Relaxed point defects in MgZn3S4 (P-43m)

Each is one defect in a periodic cell, named by the atoms that it adds and removes. Nearby atoms may have rearranged, and its site needn't be the most stable one. Unless it was free, the lattice is the bulk crystal's, which may come from another functional.

In in place of one Mg atom (InMg5S24Zn18, charge +1), loosely relaxed in r2SCAN:
48
Lattice="-5.4582 -5.4582 5.4582 -5.4582 5.4582 5.4582 -5.4582 0 -10.9164" pbc="T T T"
S -6.846 1.399 -6.863
Zn -8.159 -2.696 -5.486
Mg -5.455 0 -5.448
Zn -8.151 2.701 -5.43
S -6.86 -1.4 -4.061
S -9.516 1.4 -4.068
S -9.492 -4.049 -4.042
Zn -2.772 -0.035 -2.768
Zn -10.931 -2.696 -2.707
Zn -8.183 0.005 -2.731
Zn -10.875 2.703 -2.702
Zn -5.46 2.728 -2.724
S -6.854 -4.048 -1.404
S -9.513 -1.396 -1.404
S -4.065 -1.398 -1.395
S -12.31 1.399 -1.395
S -6.862 1.405 -1.404
S -9.52 4.064 -1.396
Zn -8.186 -2.727 -0.002
Mg -10.901 0 0.005
Mg -5.473 0.003 -0.008
Zn -8.185 2.726 -0.003
S -9.52 -4.05 1.398
S -12.311 -1.398 1.392
S -6.859 -1.397 1.398
S -9.51 1.404 1.397
S -4.059 1.4 1.391
S -6.854 4.064 1.394
Zn -5.438 -2.696 2.699
Zn -8.19 0.004 2.723
Zn -2.747 0.036 2.747
Zn -10.911 2.727 2.718
Zn -5.498 2.701 2.697
Zn -13.603 -0.034 2.765
S -6.876 -4.053 4.035
S -4.043 4.042 4.039
S -9.513 -1.398 4.057
S -4.059 -1.391 4.054
S -6.856 1.397 4.06
Mg -10.921 0 5.443
Zn -8.218 2.702 5.421
Zn -8.21 -2.7 5.475
Mg -5.457 0.004 5.456
S -6.857 -1.394 6.855
S -9.527 1.4 6.853
S -6.868 4.045 6.866
Zn -8.163 0.04 8.16
In -10.913 0.002 10.909

In in place of one Mg atom (InMg5S24Zn18, charge -3), loosely relaxed in r2SCAN:
48
Lattice="-5.4582 -5.4582 5.4582 -5.4582 5.4582 5.4582 -5.4582 0 -10.9164" pbc="T T T"
S -6.737 -1.287 -9.584
Zn -8.126 -0.034 -8.192
S -9.456 -1.44 -6.906
S -6.792 1.389 -6.824
Zn -8.181 -2.711 -5.46
Mg -10.819 -0.074 -5.504
Zn -8.175 2.727 -5.468
Mg -5.391 -0.016 -5.435
S -12.229 -1.481 -4.081
S -6.8 -1.421 -4.052
S -9.488 1.382 -4.066
S -9.407 -4.076 -3.993
Zn -10.968 2.764 -2.804
Zn -10.83 -2.793 -2.728
Zn -13.539 -0.109 -2.675
Zn -8.099 0.032 -2.746
S -9.491 -1.335 -1.461
S -12.257 1.393 -1.38
S -6.754 1.398 -1.404
S -9.519 3.965 -1.361
S -6.972 -4.152 -1.339
S -4.241 -1.813 -1.327
S -14.945 -1.35 -1.311
S -2.796 0.841 -1.005
Mg -5.057 0.082 -0.114
Zn -8.094 -2.56 -0.017
Mg -10.903 -0.036 -0.009
Zn -8.127 2.655 0.043
S -9.561 -3.876 1.247
S -6.749 -1.176 1.293
S -12.306 -1.402 1.406
S -9.518 1.319 1.383
S -6.898 4.018 1.449
S -4.141 1.489 1.707
Zn -7.571 -4.67 2.282
Zn -5.709 -3.17 2.253
Zn -8.117 0.009 2.749
Zn -11.004 2.519 2.745
Zn -10.841 -2.674 2.765
Zn -13.681 -0.085 2.766
Zn -5.526 2.818 2.9
S -9.57 -1.257 4.115
S -6.815 1.355 4.137
In -5.58 -4.525 4.71
Zn -8.087 2.795 5.481
Zn -8.376 -2.679 5.592
Mg -10.954 0.117 5.654
S -9.204 1.296 6.836

In in place of one Mg atom (InMg5S24Zn18, charge -2, atomic moments summing to 0.6 μB), loosely relaxed in r2SCAN:
48
Lattice="-5.4582 -5.4582 5.4582 -5.4582 5.4582 5.4582 -5.4582 0 -10.9164" pbc="T T T"
S -6.767 -1.303 -9.594
Zn -8.151 -0.008 -8.219
S -6.81 1.388 -6.829
Zn -8.183 -2.706 -5.477
Mg -10.84 -0.049 -5.512
Zn -8.179 2.729 -5.461
Mg -5.388 -0.016 -5.442
S -12.243 -1.443 -4.073
S -6.815 -1.422 -4.075
S -9.485 1.378 -4.068
S -9.467 -4.057 -4.028
Zn -10.967 2.755 -2.815
Zn -10.862 -2.761 -2.707
Zn -13.585 -0.069 -2.711
Zn -8.09 0.032 -2.737
S -6.954 -4.148 -1.386
S -4.205 -1.739 -1.434
S -9.478 -1.344 -1.45
S -12.284 1.395 -1.403
S -6.747 1.393 -1.377
S -9.523 3.978 -1.389
S -14.957 -1.335 -1.313
S -2.731 0.831 -0.902
Mg -5.083 0.035 -0.085
Zn -8.095 -2.591 -0.035
Mg -10.901 -0.02 -0.026
Zn -8.122 2.708 0.028
S -9.51 -3.916 1.275
S -12.296 -1.404 1.397
S -6.707 -1.326 1.352
S -9.473 1.321 1.351
S -6.855 4.107 1.428
S -4.191 1.501 1.705
Zn -7.595 -4.729 2.383
Zn -5.526 -3.052 2.633
Zn -13.693 -0.081 2.729
Zn -8.08 -0.01 2.704
Zn -10.981 2.529 2.705
Zn -10.846 -2.702 2.75
Zn -5.554 2.846 2.909
S -4.031 -1.445 3.984
S -9.515 -1.304 4.064
S -6.843 1.369 4.124
In -5.586 -4.689 4.805
Zn -8.154 2.798 5.448
Mg -10.897 0.07 5.507
Zn -8.378 -2.655 5.635
S -9.317 1.325 6.815

In in place of one Mg atom (InMg11S48Zn36, charge -1), relaxed in r2SCAN:
96
Lattice="5.4582 10.9164 5.4582 5.4582 5.4582 -10.9164 -5.4582 10.9164 -5.4582" pbc="T T T"
S 1.497 17.894 -14.66
Zn 2.766 16.343 -13.562
Zn 2.725 21.814 -13.641
S 1.4 14.945 -12.297
Zn 2.731 13.614 -10.92
Mg 0.002 16.367 -10.929
Zn 2.736 19.113 -10.926
S 4.052 9.503 -9.51
S 1.401 12.294 -9.526
S 4.071 14.947 -9.533
S -1.389 14.965 -9.524
S 1.407 17.763 -9.535
S 4.063 20.456 -9.539
S 6.857 23.216 -9.51
Zn 5.439 24.664 -8.301
Zn 2.725 10.898 -8.188
Zn 0.005 13.618 -8.194
Zn 5.462 13.613 -8.189
Zn 2.745 16.361 -8.213
Zn 8.106 16.354 -8.241
Zn 0.01 19.104 -8.211
Zn 5.466 19.118 -8.225
Zn 2.744 21.872 -8.207
Zn 5.423 8.237 -8.073
S 9.22 17.895 -6.977
S 1.384 9.512 -6.859
S -1.382 12.302 -6.858
S 4.055 12.295 -6.861
S 1.419 14.951 -6.891
S 6.841 14.954 -6.876
S 4.082 17.765 -6.9
S 1.409 20.447 -6.89
S 6.801 20.495 -6.882
S 4.079 23.291 -6.919
S 4.031 6.845 -6.835
S 6.851 9.584 -6.788
In -4.854 11.477 -6.064
Mg 0.067 5.422 -5.487
Zn 2.713 8.187 -5.46
Mg -0.007 10.907 -5.451
Zn 2.733 13.632 -5.464
Zn 8.288 13.748 -5.456
Mg -0.002 16.33 -5.519
Mg 5.472 16.378 -5.48
Zn 2.754 19.104 -5.504
Mg 5.426 21.889 -5.497
Zn 2.738 24.559 -5.491
Mg 5.47 10.979 -5.408
Zn -2.765 13.596 -5.427
Zn 8.087 19.159 -5.447
S 9.689 15.139 -4.243
S 1.426 17.708 -4.175
S 1.401 6.848 -4.06
S -1.407 9.499 -4.056
S 4.063 9.527 -4.07
S 1.396 12.311 -4.06
S 6.909 12.382 -4.077
S -1.392 14.987 -4.075
S 4.08 14.962 -4.088
S 6.843 17.77 -4.06
S 4.076 20.446 -4.11
Zn 8.292 16.356 -2.852
Zn 2.753 16.378 -2.772
Zn -0.019 18.981 -2.825
Zn 5.442 19.11 -2.754
Zn 2.731 5.44 -2.732
Zn -0.001 8.167 -2.732
Zn 2.733 10.912 -2.729
Zn -0.007 13.661 -2.74
Zn 5.497 13.667 -2.728
Zn 2.7 21.79 -2.708
S 1.531 20.081 -1.559
S 6.93 14.994 -1.454
S 1.4 4.061 -1.403
S -1.389 6.833 -1.4
S 4.072 6.851 -1.422
S 1.408 9.497 -1.41
S -1.347 12.324 -1.362
S 4.077 12.322 -1.417
S 1.408 14.999 -1.432
S 4.133 17.708 -1.425
S -1.413 17.758 -1.416
Mg -0.002 5.432 -0.001
Zn 2.738 8.164 -0.008
Mg 0.007 10.883 -0.012
Mg 5.464 10.911 -0.013
Zn 2.733 13.667 -0.031
Mg 0.013 16.39 -0.023
Zn 2.786 18.991 0.009
S 1.367 12.331 1.322
S 1.398 6.836 1.384
S 4.057 9.505 1.382
S 6.867 12.315 1.363
S 4.077 14.991 1.36
Zn 5.432 13.611 2.742
Zn 2.737 16.36 2.711
